Relaxed structures from a DFT study of an adlayer of AlF on Ru(0001)

They can include metastable forms and reference structures, such as a clean host or a free molecule. Learned potentials proposed many of the starting structures, and made any amorphous part.

A slab (Al8F8Ru64), relaxed in rev-vdW-DF2 with the first 32 atoms held:
80
Lattice="10.8425 0 0 -5.4212 9.3898 0 0 0 22.5" pbc="T T F"
Ru 0 1.565 6
Ru 2.711 1.565 6
Ru 5.421 1.565 6
Ru 8.132 1.565 6
Ru -1.355 3.912 6
Ru 1.355 3.912 6
Ru 4.066 3.912 6
Ru 6.777 3.912 6
Ru -2.711 6.26 6
Ru 0 6.26 6
Ru 2.711 6.26 6
Ru 5.421 6.26 6
Ru -4.066 8.607 6
Ru -1.355 8.607 6
Ru 1.355 8.607 6
Ru 4.066 8.607 6
Ru 1.355 0.783 8.138
Ru 4.066 0.783 8.138
Ru 6.777 0.783 8.138
Ru 9.487 0.783 8.138
Ru 0 3.13 8.138
Ru 2.711 3.13 8.138
Ru 5.421 3.13 8.138
Ru 8.132 3.13 8.138
Ru -1.355 5.477 8.138
Ru 1.355 5.477 8.138
Ru 4.066 5.477 8.138
Ru 6.777 5.477 8.138
Ru -2.711 7.825 8.138
Ru 0 7.825 8.138
Ru 2.711 7.825 8.138
Ru 5.421 7.825 8.138
Ru -1.331 3.899 10.241
Ru 6.77 3.906 10.248
Ru -2.708 6.269 10.248
Ru 5.428 6.256 10.218
Ru 1.376 8.595 10.23
Ru 0.005 1.571 10.285
Ru 2.715 1.563 10.287
Ru 5.413 1.571 10.253
Ru 8.147 1.562 10.25
Ru 1.353 3.906 10.285
Ru 4.07 3.898 10.253
Ru 0.01 6.248 10.25
Ru 2.706 6.262 10.26
Ru -4.051 8.611 10.253
Ru -1.365 8.611 10.253
Ru 4.062 8.61 10.26
Ru 6.769 0.77 12.303
Ru -0.021 3.142 12.345
Ru 5.435 3.134 12.336
Ru 8.125 3.169 12.331
Ru -1.392 5.464 12.331
Ru 4.1 5.491 12.31
Ru 6.781 5.475 12.332
Ru -2.707 7.811 12.336
Ru 0.006 7.838 12.303
Ru 2.702 7.83 12.34
Ru 5.426 7.789 12.31
Ru 1.343 0.758 12.418
Ru 4.114 0.755 12.436
Ru 2.726 3.153 12.418
Ru 9.466 0.787 12.457
Ru 1.341 5.493 12.457
Al 2.84 4.789 14.32
Al 5.404 9.231 14.321
Al 2.731 1.554 14.367
Al 7.975 1.655 14.373
Al -0.157 6.35 14.373
Al 0.174 9.289 14.384
Al -2.691 4.683 14.506
Al 5.394 6.275 14.491
F 6.787 0.772 15.533
F 8.142 3.107 15.53
F -1.33 5.479 15.53
F 6.765 5.483 15.474
F 0.013 7.82 15.534
F 4.016 5.483 15.565
F 5.39 7.864 15.565
F 2.737 1.551 16.052

A slab (Al8F8Ru64), relaxed in rev-vdW-DF2 with the first 32 atoms held:
80
Lattice="10.8425 0 0 -5.4212 9.3898 0 0 0 22.5" pbc="T T F"
Ru 0 1.565 6
Ru 2.711 1.565 6
Ru 5.421 1.565 6
Ru 8.132 1.565 6
Ru -1.355 3.912 6
Ru 1.355 3.912 6
Ru 4.066 3.912 6
Ru 6.777 3.912 6
Ru -2.711 6.26 6
Ru 0 6.26 6
Ru 2.711 6.26 6
Ru 5.421 6.26 6
Ru -4.066 8.607 6
Ru -1.355 8.607 6
Ru 1.355 8.607 6
Ru 4.066 8.607 6
Ru 1.355 0.783 8.138
Ru 4.066 0.783 8.138
Ru 6.777 0.783 8.138
Ru 9.487 0.783 8.138
Ru 0 3.13 8.138
Ru 2.711 3.13 8.138
Ru 5.421 3.13 8.138
Ru 8.132 3.13 8.138
Ru -1.355 5.477 8.138
Ru 1.355 5.477 8.138
Ru 4.066 5.477 8.138
Ru 6.777 5.477 8.138
Ru -2.711 7.825 8.138
Ru 0 7.825 8.138
Ru 2.711 7.825 8.138
Ru 5.421 7.825 8.138
Ru 5.42 1.558 10.24
Ru 4.075 3.912 10.214
Ru 2.709 6.253 10.24
Ru 1.364 8.607 10.214
Ru -0.004 1.556 10.271
Ru 2.718 1.55 10.251
Ru 8.154 1.564 10.262
Ru -1.353 3.908 10.281
Ru 1.352 3.914 10.251
Ru 6.793 3.921 10.262
Ru 0.008 6.245 10.251
Ru -2.714 6.251 10.271
Ru 5.444 6.259 10.262
Ru -4.064 8.603 10.281
Ru -1.359 8.609 10.251
Ru 4.082 8.616 10.262
Ru 4.081 0.788 12.336
Ru 6.77 0.758 12.32
Ru 9.48 0.772 12.344
Ru 2.744 3.148 12.301
Ru 5.403 3.13 12.316
Ru 1.371 5.482 12.336
Ru 4.059 5.453 12.32
Ru 6.77 5.467 12.344
Ru 0.034 7.843 12.302
Ru 2.693 7.825 12.316
Ru 1.369 0.801 12.408
Ru 0.026 3.125 12.403
Ru 8.091 3.099 12.441
Ru -1.342 5.495 12.408
Ru -2.685 7.82 12.403
Ru 5.381 7.794 12.441
Al 1.505 2.425 14.306
Al -1.207 7.118 14.307
Al 6.636 2.258 14.382
Al -1.364 3.903 14.362
Al 3.926 6.953 14.382
Al -4.075 8.598 14.362
Al 4.07 3.913 14.496
Al 1.357 8.606 14.497
F 6.781 0.789 15.513
F 2.682 3.112 15.546
F 5.434 3.121 15.508
F 4.072 5.485 15.514
F -0.029 7.805 15.546
F 2.722 7.815 15.507
F -1.325 3.915 16.044
F -4.037 8.608 16.044

A slab (Al10F10Ru64), relaxed in rev-vdW-DF2 with the first 32 atoms held:
84
Lattice="10.8425 0 0 -5.4212 9.3898 0 0 0 22.5" pbc="T T F"
Ru 0 1.565 6
Ru 2.711 1.565 6
Ru 5.421 1.565 6
Ru 8.132 1.565 6
Ru -1.355 3.912 6
Ru 1.355 3.912 6
Ru 4.066 3.912 6
Ru 6.777 3.912 6
Ru -2.711 6.26 6
Ru 0 6.26 6
Ru 2.711 6.26 6
Ru 5.421 6.26 6
Ru -4.066 8.607 6
Ru -1.355 8.607 6
Ru 1.355 8.607 6
Ru 4.066 8.607 6
Ru 1.355 0.783 8.138
Ru 4.066 0.783 8.138
Ru 6.777 0.783 8.138
Ru 9.487 0.783 8.138
Ru 0 3.13 8.138
Ru 2.711 3.13 8.138
Ru 5.421 3.13 8.138
Ru 8.132 3.13 8.138
Ru -1.355 5.477 8.138
Ru 1.355 5.477 8.138
Ru 4.066 5.477 8.138
Ru 6.777 5.477 8.138
Ru -2.711 7.825 8.138
Ru 0 7.825 8.138
Ru 2.711 7.825 8.138
Ru 5.421 7.825 8.138
Ru 2.714 1.558 10.228
Ru 1.356 3.908 10.244
Ru 4.078 3.912 10.235
Ru 2.709 6.258 10.218
Ru -4.061 8.605 10.216
Ru 4.06 8.613 10.239
Ru 0.006 1.564 10.256
Ru 5.422 1.561 10.266
Ru 8.144 1.58 10.276
Ru -1.358 3.893 10.274
Ru 6.796 3.902 10.266
Ru -2.714 6.257 10.256
Ru 0.009 6.253 10.261
Ru 5.427 6.255 10.255
Ru -1.354 8.601 10.26
Ru 1.362 8.607 10.27
Ru 9.501 0.781 12.341
Ru 2.744 3.119 12.33
Ru 5.423 3.16 12.344
Ru -1.346 5.465 12.347
Ru 5.411 7.86 12.331
Ru 1.357 0.758 12.355
Ru 4.041 0.792 12.377
Ru 6.802 0.81 12.421
Ru 0.015 3.098 12.418
Ru 8.121 3.123 12.35
Ru 1.378 5.47 12.352
Ru 4.036 5.463 12.357
Ru 6.742 5.455 12.422
Ru -2.733 7.849 12.354
Ru 0.006 7.817 12.388
Ru 2.731 7.806 12.373
Al -0.161 4.638 14.331
Al -2.673 6.111 14.311
Al 8.067 0.01 14.387
Al 5.472 1.519 14.378
Al 1.529 2.342 14.378
Al 5.331 6.403 14.364
Al 1.306 6.979 14.369
Al -1.375 8.536 14.361
Al 3.887 3.959 14.504
Al -5.281 9.252 14.509
F 9.44 0.306 15.519
F 5.031 2.842 15.522
F 4.777 0.255 15.616
F 1.079 1.044 15.608
F 2.503 3.342 15.607
F 4.446 5.362 15.602
F 0.596 5.777 15.614
F -2.065 7.316 15.609
F 5.704 7.743 15.605
F 1.91 8.166 15.623

A slab (Al10F10Ru64), relaxed in rev-vdW-DF2 with the first 32 atoms held:
84
Lattice="10.8425 0 0 -5.4212 9.3898 0 0 0 22.5" pbc="T T F"
Ru 0 1.565 6
Ru 2.711 1.565 6
Ru 5.421 1.565 6
Ru 8.132 1.565 6
Ru -1.355 3.912 6
Ru 1.355 3.912 6
Ru 4.066 3.912 6
Ru 6.777 3.912 6
Ru -2.711 6.26 6
Ru 0 6.26 6
Ru 2.711 6.26 6
Ru 5.421 6.26 6
Ru -4.066 8.607 6
Ru -1.355 8.607 6
Ru 1.355 8.607 6
Ru 4.066 8.607 6
Ru 1.355 0.783 8.138
Ru 4.066 0.783 8.138
Ru 6.777 0.783 8.138
Ru 9.487 0.783 8.138
Ru 0 3.13 8.138
Ru 2.711 3.13 8.138
Ru 5.421 3.13 8.138
Ru 8.132 3.13 8.138
Ru -1.355 5.477 8.138
Ru 1.355 5.477 8.138
Ru 4.066 5.477 8.138
Ru 6.777 5.477 8.138
Ru -2.711 7.825 8.138
Ru 0 7.825 8.138
Ru 2.711 7.825 8.138
Ru 5.421 7.825 8.138
Ru -0.005 1.552 10.237
Ru 2.729 1.552 10.211
Ru -1.348 3.92 10.239
Ru 1.37 3.916 10.217
Ru 4.073 3.907 10.238
Ru 0.01 6.248 10.245
Ru 5.429 6.251 10.24
Ru -4.049 8.604 10.249
Ru 4.065 8.617 10.229
Ru 5.43 1.562 10.288
Ru 8.13 1.554 10.251
Ru 6.767 3.92 10.269
Ru -2.718 6.259 10.3
Ru 2.707 6.261 10.253
Ru -1.361 8.6 10.269
Ru 1.36 8.613 10.274
Ru 1.352 0.834 12.316
Ru 9.476 0.774 12.326
Ru 0.03 3.132 12.308
Ru 8.149 3.098 12.317
Ru 5.382 7.844 12.326
Ru 2.76 7.859 12.342
Ru 4.071 0.798 12.397
Ru 6.815 0.769 12.365
Ru 2.7 3.096 12.351
Ru 5.41 3.13 12.433
Ru 1.379 5.448 12.359
Ru -1.324 5.471 12.365
Ru 4.035 5.455 12.361
Ru 0.023 7.806 12.379
Ru 6.746 5.483 12.452
Ru -2.734 7.846 12.504
Al -1.278 3.759 14.322
Al 1.402 7.098 14.304
Al -4.304 8.855 14.35
Al 6.958 3.719 14.398
Al 5.135 6.434 14.385
Al -1.203 8.481 14.416
Al 1.09 2.394 14.503
Al 3.389 4.175 14.535
Al -2.568 6.079 14.461
Al 5.102 1.729 14.571
F 1.883 3.752 15.497
F 1.329 0.853 15.555
F 6.53 2.38 15.582
F -0.422 2.798 15.587
F 4.091 2.823 15.591
F 4.236 5.442 15.639
F 5.864 7.65 15.609
F 4.808 0.271 15.669
F -1.815 7.256 15.696
F 1.509 7.019 15.97

A slab (Al10F10Ru64), relaxed in rev-vdW-DF2 with the first 32 atoms held:
84
Lattice="10.8425 0 0 -5.4212 9.3898 0 0 0 22.5" pbc="T T F"
Ru 0 1.565 6
Ru 2.711 1.565 6
Ru 5.421 1.565 6
Ru 8.132 1.565 6
Ru -1.355 3.912 6
Ru 1.355 3.912 6
Ru 4.066 3.912 6
Ru 6.777 3.912 6
Ru -2.711 6.26 6
Ru 0 6.26 6
Ru 2.711 6.26 6
Ru 5.421 6.26 6
Ru -4.066 8.607 6
Ru -1.355 8.607 6
Ru 1.355 8.607 6
Ru 4.066 8.607 6
Ru 1.355 0.783 8.138
Ru 4.066 0.783 8.138
Ru 6.777 0.783 8.138
Ru 9.487 0.783 8.138
Ru 0 3.13 8.138
Ru 2.711 3.13 8.138
Ru 5.421 3.13 8.138
Ru 8.132 3.13 8.138
Ru -1.355 5.477 8.138
Ru 1.355 5.477 8.138
Ru 4.066 5.477 8.138
Ru 6.777 5.477 8.138
Ru -2.711 7.825 8.138
Ru 0 7.825 8.138
Ru 2.711 7.825 8.138
Ru 5.421 7.825 8.138
Ru 0.026 1.55 10.19
Ru 8.119 1.557 10.242
Ru -1.355 3.927 10.242
Ru 1.372 3.908 10.232
Ru -0.013 6.242 10.234
Ru 2.733 6.247 10.197
Ru 1.365 8.627 10.234
Ru 4.078 8.595 10.232
Ru 2.71 1.563 10.286
Ru 5.425 1.567 10.281
Ru 4.069 3.911 10.287
Ru 6.774 3.913 10.276
Ru -2.71 6.256 10.281
Ru 5.424 6.258 10.287
Ru -4.064 8.608 10.286
Ru -1.362 8.611 10.267
Ru 6.786 0.772 12.342
Ru 9.501 0.801 12.275
Ru -0.009 3.109 12.275
Ru -1.341 5.475 12.342
Ru 1.357 5.521 12.305
Ru 0.051 7.796 12.283
Ru 2.674 7.802 12.305
Ru 1.322 0.802 12.384
Ru 4.104 0.79 12.415
Ru 5.435 3.107 12.42
Ru 8.184 3.1 12.357
Ru 4.027 5.5 12.375
Ru 6.803 5.476 12.421
Ru -2.698 7.788 12.415
Ru 2.661 3.16 12.529
Ru 5.37 7.853 12.528
Al -1.238 2.28 14.343
Al 7.033 3.763 14.347
Al 0.958 4.131 14.328
Al -1.105 8.463 14.277
Al 3.679 8.842 14.329
Al 2.796 1.527 14.441
Al 4.123 3.859 14.433
Al 5.497 6.238 14.432
Al -3.991 8.552 14.44
Al 1.363 7.038 14.48
F 9.348 0.863 15.53
F -0.14 3.209 15.529
F 1.293 5.486 15.541
F 2.672 7.875 15.541
F 0.003 7.824 15.574
F 1.872 0.484 15.685
F 3.618 2.608 15.719
F 4.601 5.169 15.655
F 6.328 7.3 15.718
F 7.224 3.651 16.019

A slab (Al10F10Ru64), relaxed in rev-vdW-DF2 with the first 32 atoms held:
84
Lattice="10.8425 0 0 -5.4212 9.3898 0 0 0 22.5" pbc="T T F"
Ru 0 1.565 6
Ru 2.711 1.565 6
Ru 5.421 1.565 6
Ru 8.132 1.565 6
Ru -1.355 3.912 6
Ru 1.355 3.912 6
Ru 4.066 3.912 6
Ru 6.777 3.912 6
Ru -2.711 6.26 6
Ru 0 6.26 6
Ru 2.711 6.26 6
Ru 5.421 6.26 6
Ru -4.066 8.607 6
Ru -1.355 8.607 6
Ru 1.355 8.607 6
Ru 4.066 8.607 6
Ru 1.355 0.783 8.138
Ru 4.066 0.783 8.138
Ru 6.777 0.783 8.138
Ru 9.487 0.783 8.138
Ru 0 3.13 8.138
Ru 2.711 3.13 8.138
Ru 5.421 3.13 8.138
Ru 8.132 3.13 8.138
Ru -1.355 5.477 8.138
Ru 1.355 5.477 8.138
Ru 4.066 5.477 8.138
Ru 6.777 5.477 8.138
Ru -2.711 7.825 8.138
Ru 0 7.825 8.138
Ru 2.711 7.825 8.138
Ru 5.421 7.825 8.138
Ru 0.02 1.551 10.202
Ru 8.121 1.566 10.248
Ru -1.36 3.911 10.23
Ru 1.368 3.909 10.227
Ru 2.728 6.248 10.215
Ru -0.002 6.259 10.225
Ru -1.357 8.601 10.249
Ru 1.359 8.618 10.241
Ru 4.073 8.597 10.236
Ru 2.715 1.558 10.286
Ru 5.421 1.57 10.252
Ru 4.077 3.909 10.298
Ru 6.784 3.906 10.259
Ru -2.71 6.258 10.272
Ru 5.411 6.264 10.281
Ru -4.071 8.607 10.288
Ru 6.754 0.78 12.33
Ru 9.491 0.803 12.286
Ru -0.006 3.111 12.275
Ru -1.331 5.475 12.348
Ru 1.342 5.502 12.32
Ru 0.021 7.85 12.316
Ru 2.662 7.81 12.323
Ru 1.329 0.801 12.406
Ru 4.13 0.755 12.352
Ru 5.459 3.084 12.361
Ru 8.137 3.084 12.428
Ru 4.033 5.491 12.408
Ru 6.774 5.463 12.382
Ru -2.672 7.829 12.42
Ru 2.677 3.149 12.506
Ru 5.368 7.852 12.509
Al 1.09 4.025 14.332
Al 8.067 4.65 14.318
Al 3.705 8.819 14.335
Al 2.901 1.474 14.388
Al -1.165 2.225 14.366
Al 4.231 3.809 14.396
Al 5.518 6.199 14.411
Al -1.333 7.001 14.371
Al -3.957 8.548 14.416
Al 1.633 6.84 14.493
F 0.093 7.323 15.466
F 9.406 0.811 15.566
F 3.829 2.489 15.648
F 0.014 3.106 15.556
F 1.659 5.268 15.578
F -2.102 5.79 15.623
F 2.798 7.788 15.602
F 2.181 0.343 15.666
F 4.862 4.991 15.672
F 6.277 7.33 15.706

A slab (Al12F12Ru64), relaxed in rev-vdW-DF2 with the first 32 atoms held:
88
Lattice="10.8425 0 0 -5.4212 9.3898 0 0 0 22.5" pbc="T T F"
Ru 0 1.565 6
Ru 2.711 1.565 6
Ru 5.421 1.565 6
Ru 8.132 1.565 6
Ru -1.355 3.912 6
Ru 1.355 3.912 6
Ru 4.066 3.912 6
Ru 6.777 3.912 6
Ru -2.711 6.26 6
Ru 0 6.26 6
Ru 2.711 6.26 6
Ru 5.421 6.26 6
Ru -4.066 8.607 6
Ru -1.355 8.607 6
Ru 1.355 8.607 6
Ru 4.066 8.607 6
Ru 1.355 0.783 8.138
Ru 4.066 0.783 8.138
Ru 6.777 0.783 8.138
Ru 9.487 0.783 8.138
Ru 0 3.13 8.138
Ru 2.711 3.13 8.138
Ru 5.421 3.13 8.138
Ru 8.132 3.13 8.138
Ru -1.355 5.477 8.138
Ru 1.355 5.477 8.138
Ru 4.066 5.477 8.138
Ru 6.777 5.477 8.138
Ru -2.711 7.825 8.138
Ru 0 7.825 8.138
Ru 2.711 7.825 8.138
Ru 5.421 7.825 8.138
Ru 0.024 1.551 10.194
Ru 8.115 1.572 10.235
Ru -1.37 3.924 10.235
Ru 1.372 3.903 10.207
Ru 2.735 6.246 10.194
Ru -0.017 6.267 10.235
Ru 1.341 8.618 10.235
Ru 4.082 8.598 10.207
Ru 2.711 1.563 10.281
Ru 5.429 1.56 10.277
Ru 4.068 3.913 10.281
Ru 6.786 3.907 10.28
Ru -2.703 6.255 10.277
Ru 5.422 6.258 10.281
Ru -4.064 8.608 10.281
Ru -1.346 8.602 10.28
Ru 9.496 0.785 12.246
Ru 0.002 3.121 12.246
Ru 1.365 5.48 12.246
Ru 2.713 7.816 12.246
Ru 1.316 0.805 12.404
Ru 4.076 0.78 12.406
Ru 6.796 0.772 12.39
Ru 5.429 3.123 12.406
Ru -1.336 5.466 12.39
Ru 4.027 5.5 12.404
Ru 6.787 5.474 12.406
Ru -2.703 7.817 12.406
Ru 8.183 3.101 12.478
Ru 2.664 3.157 12.483
Ru 0.051 7.796 12.478
Ru 5.374 7.852 12.483
Al -0.956 2.117 14.302
Al 0.987 4.125 14.292
Al 1.755 6.812 14.302
Al 3.697 8.82 14.292
Al 5.361 0.028 14.413
Al 2.781 1.528 14.408
Al 6.722 2.386 14.413
Al 4.133 3.87 14.408
Al 8.072 4.723 14.413
Al 5.492 6.223 14.408
Al -1.41 7.081 14.413
Al -3.998 8.565 14.408
F 9.495 0.775 15.552
F 0.009 3.126 15.552
F 1.363 5.47 15.552
F 2.72 7.821 15.552
F 2.027 0.395 15.672
F 6.123 1.16 15.67
F 3.56 2.639 15.703
F 7.303 3.609 15.71
F 4.737 5.09 15.672
F -2.009 5.855 15.67
F 6.271 7.335 15.703
F -0.829 8.303 15.71

A slab (Al12F12Ru64), relaxed in rev-vdW-DF2 with the first 32 atoms held:
88
Lattice="10.8425 0 0 -5.4212 9.3898 0 0 0 22.5" pbc="T T F"
Ru 0 1.565 6
Ru 2.711 1.565 6
Ru 5.421 1.565 6
Ru 8.132 1.565 6
Ru -1.355 3.912 6
Ru 1.355 3.912 6
Ru 4.066 3.912 6
Ru 6.777 3.912 6
Ru -2.711 6.26 6
Ru 0 6.26 6
Ru 2.711 6.26 6
Ru 5.421 6.26 6
Ru -4.066 8.607 6
Ru -1.355 8.607 6
Ru 1.355 8.607 6
Ru 4.066 8.607 6
Ru 1.355 0.783 8.138
Ru 4.066 0.783 8.138
Ru 6.777 0.783 8.138
Ru 9.487 0.783 8.138
Ru 0 3.13 8.138
Ru 2.711 3.13 8.138
Ru 5.421 3.13 8.138
Ru 8.132 3.13 8.138
Ru -1.355 5.477 8.138
Ru 1.355 5.477 8.138
Ru 4.066 5.477 8.138
Ru 6.777 5.477 8.138
Ru -2.711 7.825 8.138
Ru 0 7.825 8.138
Ru 2.711 7.825 8.138
Ru 5.421 7.825 8.138
Ru 0.02 1.553 10.23
Ru 8.127 1.568 10.212
Ru -1.36 3.916 10.212
Ru 1.376 3.901 10.23
Ru 2.732 6.248 10.23
Ru -0.005 6.262 10.212
Ru 1.35 8.61 10.212
Ru 4.086 8.595 10.23
Ru 2.71 1.566 10.289
Ru 5.424 1.563 10.267
Ru 4.065 3.913 10.289
Ru 6.779 3.911 10.267
Ru -2.708 6.258 10.267
Ru 5.42 6.26 10.289
Ru -4.066 8.607 10.289
Ru -1.352 8.606 10.267
Ru 6.807 0.765 12.349
Ru 9.464 0.796 12.288
Ru -0.023 3.143 12.289
Ru 8.162 3.113 12.349
Ru -1.326 5.46 12.348
Ru 1.332 5.491 12.289
Ru 0.03 7.807 12.348
Ru 2.688 7.838 12.289
Ru 4.09 0.768 12.399
Ru 5.445 3.116 12.399
Ru 6.801 5.463 12.4
Ru -2.686 7.811 12.399
Ru 1.33 0.797 12.475
Ru 2.685 3.145 12.475
Ru 4.041 5.492 12.475
Ru 5.396 7.84 12.475
Al -0.292 1.734 14.316
Al 1.065 4.08 14.316
Al 2.421 6.427 14.316
Al 3.774 8.777 14.316
Al 2.871 1.473 14.427
Al 6.839 2.312 14.355
Al 4.228 3.819 14.427
Al -2.645 4.657 14.354
Al 5.584 6.166 14.428
Al -1.291 7.005 14.354
Al -3.905 8.515 14.427
Al 0.064 9.353 14.354
F 9.846 0.574 15.609
F 6.219 1.105 15.629
F 0.361 2.921 15.609
F 7.574 3.453 15.629
F 1.718 5.268 15.609
F -1.912 5.799 15.63
F 3.072 7.616 15.609
F -0.557 8.147 15.628
F 2.264 0.258 15.71
F 3.619 2.606 15.71
F 4.976 4.953 15.71
F 6.33 7.301 15.71

A slab (Al12F12Ru64), relaxed in rev-vdW-DF2 with the first 32 atoms held:
88
Lattice="10.8425 0 0 -5.4212 9.3898 0 0 0 22.5" pbc="T T F"
Ru 0 1.565 6
Ru 2.711 1.565 6
Ru 5.421 1.565 6
Ru 8.132 1.565 6
Ru -1.355 3.912 6
Ru 1.355 3.912 6
Ru 4.066 3.912 6
Ru 6.777 3.912 6
Ru -2.711 6.26 6
Ru 0 6.26 6
Ru 2.711 6.26 6
Ru 5.421 6.26 6
Ru -4.066 8.607 6
Ru -1.355 8.607 6
Ru 1.355 8.607 6
Ru 4.066 8.607 6
Ru 1.355 0.783 8.138
Ru 4.066 0.783 8.138
Ru 6.777 0.783 8.138
Ru 9.487 0.783 8.138
Ru 0 3.13 8.138
Ru 2.711 3.13 8.138
Ru 5.421 3.13 8.138
Ru 8.132 3.13 8.138
Ru -1.355 5.477 8.138
Ru 1.355 5.477 8.138
Ru 4.066 5.477 8.138
Ru 6.777 5.477 8.138
Ru -2.711 7.825 8.138
Ru 0 7.825 8.138
Ru 2.711 7.825 8.138
Ru 5.421 7.825 8.138
Ru 0.021 1.553 10.224
Ru 8.12 1.568 10.219
Ru -1.364 3.921 10.219
Ru 1.372 3.896 10.216
Ru 2.736 6.245 10.196
Ru -0.011 6.267 10.229
Ru 1.344 8.613 10.229
Ru 4.088 8.601 10.216
Ru 2.711 1.564 10.29
Ru 5.424 1.556 10.272
Ru 4.067 3.913 10.282
Ru 6.781 3.91 10.27
Ru -2.702 6.262 10.272
Ru 5.421 6.259 10.282
Ru -4.065 8.608 10.29
Ru -1.347 8.602 10.28
Ru 1.368 5.479 12.249
Ru 2.715 7.813 12.249
Ru 9.462 0.793 12.279
Ru -0.022 3.146 12.279
Ru 4.083 0.775 12.405
Ru 6.803 0.771 12.371
Ru 5.439 3.119 12.402
Ru 8.161 3.113 12.366
Ru -1.332 5.461 12.371
Ru 4.035 5.495 12.413
Ru 6.795 5.467 12.402
Ru -2.696 7.814 12.405
Ru 1.317 0.805 12.468
Ru 2.678 3.155 12.479
Ru 0.055 7.793 12.462
Ru 5.384 7.841 12.479
Al -0.326 1.753 14.309
Al 1.049 4.132 14.301
Al 1.759 6.809 14.3
Al 3.722 8.763 14.301
Al 5.387 0.017 14.401
Al 2.833 1.495 14.425
Al 6.813 2.329 14.369
Al 4.173 3.848 14.41
Al -2.677 4.673 14.369
Al 5.53 6.199 14.41
Al -1.387 7.063 14.401
Al -3.944 8.536 14.425
F 9.827 0.57 15.587
F 0.354 2.941 15.587
F 7.52 3.483 15.647
F 1.359 5.478 15.565
F 2.713 7.82 15.565
F 2.178 0.307 15.709
F 6.17 1.139 15.651
F 3.592 2.625 15.707
F 4.813 5.046 15.678
F -1.968 5.824 15.651
F 6.3 7.314 15.707
F -0.77 8.269 15.698

A slab (Al12F12Ru64), relaxed in rev-vdW-DF2 with the first 32 atoms held:
88
Lattice="10.8425 0 0 -5.4212 9.3898 0 0 0 22.5" pbc="T T F"
Ru 0 1.565 6
Ru 2.711 1.565 6
Ru 5.421 1.565 6
Ru 8.132 1.565 6
Ru -1.355 3.912 6
Ru 1.355 3.912 6
Ru 4.066 3.912 6
Ru 6.777 3.912 6
Ru -2.711 6.26 6
Ru 0 6.26 6
Ru 2.711 6.26 6
Ru 5.421 6.26 6
Ru -4.066 8.607 6
Ru -1.355 8.607 6
Ru 1.355 8.607 6
Ru 4.066 8.607 6
Ru 1.355 0.783 8.138
Ru 4.066 0.783 8.138
Ru 6.777 0.783 8.138
Ru 9.487 0.783 8.138
Ru 0 3.13 8.138
Ru 2.711 3.13 8.138
Ru 5.421 3.13 8.138
Ru 8.132 3.13 8.138
Ru -1.355 5.477 8.138
Ru 1.355 5.477 8.138
Ru 4.066 5.477 8.138
Ru 6.777 5.477 8.138
Ru -2.711 7.825 8.138
Ru 0 7.825 8.138
Ru 2.711 7.825 8.138
Ru 5.421 7.825 8.138
Ru 0.005 1.553 10.209
Ru 2.716 1.553 10.21
Ru 5.426 1.553 10.209
Ru 8.137 1.553 10.21
Ru -1.35 3.926 10.232
Ru 1.36 3.926 10.232
Ru 4.071 3.926 10.232
Ru 6.782 3.926 10.232
Ru -2.707 6.251 10.288
Ru 0.004 6.251 10.288
Ru 2.715 6.251 10.287
Ru 5.425 6.251 10.288
Ru -4.06 8.601 10.265
Ru -1.35 8.601 10.265
Ru 1.361 8.601 10.265
Ru 4.072 8.601 10.265
Ru 1.359 0.808 12.343
Ru 4.071 0.808 12.343
Ru 6.781 0.808 12.342
Ru 9.491 0.808 12.342
Ru 0.001 3.095 12.296
Ru 2.712 3.096 12.295
Ru 5.423 3.095 12.296
Ru 8.133 3.096 12.295
Ru -2.705 7.848 12.399
Ru 0.006 7.848 12.399
Ru 2.717 7.848 12.399
Ru 5.427 7.848 12.399
Ru -1.353 5.443 12.471
Ru 1.358 5.443 12.471
Ru 4.068 5.443 12.472
Ru 6.779 5.443 12.471
Al -1.353 3.582 14.319
Al 1.357 3.581 14.319
Al 4.069 3.581 14.319
Al 6.779 3.582 14.32
Al 0.007 0.07 14.352
Al 2.719 0.069 14.352
Al 5.43 0.07 14.352
Al 8.14 0.07 14.351
Al -2.712 6.446 14.425
Al -0.001 6.446 14.426
Al 2.71 6.446 14.427
Al 5.421 6.446 14.426
F 1.363 0.14 15.626
F 4.074 0.14 15.626
F 6.784 0.139 15.626
F 9.495 0.14 15.625
F 0.003 3.555 15.613
F 2.714 3.552 15.612
F 5.424 3.555 15.613
F 8.135 3.554 15.613
F -1.356 6.527 15.708
F 1.355 6.524 15.709
F 4.065 6.526 15.709
F 6.776 6.526 15.708
